Relaxed structures from a DFT study of gaseous MoHCl4; name: tetrachlorohydridomolybdenum

They can include metastable forms and fragments. An ion may have rearranged or come apart. Learned potentials proposed many of the starting structures.

The cation of MoHCl4 (4 Cl, 1 H and 1 Mo atoms, charge +1, triplet), relaxed in ωB97X-D3(BJ):
6
pbc="F F F"
Mo 0.274 0.194 0.624
H -1.207 -0.52 -1.815
Cl 0.076 -0.595 -1.658
Cl 1.544 1.946 0.359
Cl -1.879 0.514 0.911
Cl 1.192 -1.538 1.58

The anion of MoHCl4 (4 Cl, 1 H and 1 Mo atoms, charge -1, triplet), relaxed in ωB97X-D3(BJ):
6
pbc="F F F"
Mo 0.004 0.002 0.005
H -1.142 -0.41 -1.136
Cl 1.512 -1.183 -1.4
Cl 1.113 1.966 -0.307
Cl -1.804 1.079 1.111
Cl 0.318 -1.454 1.726
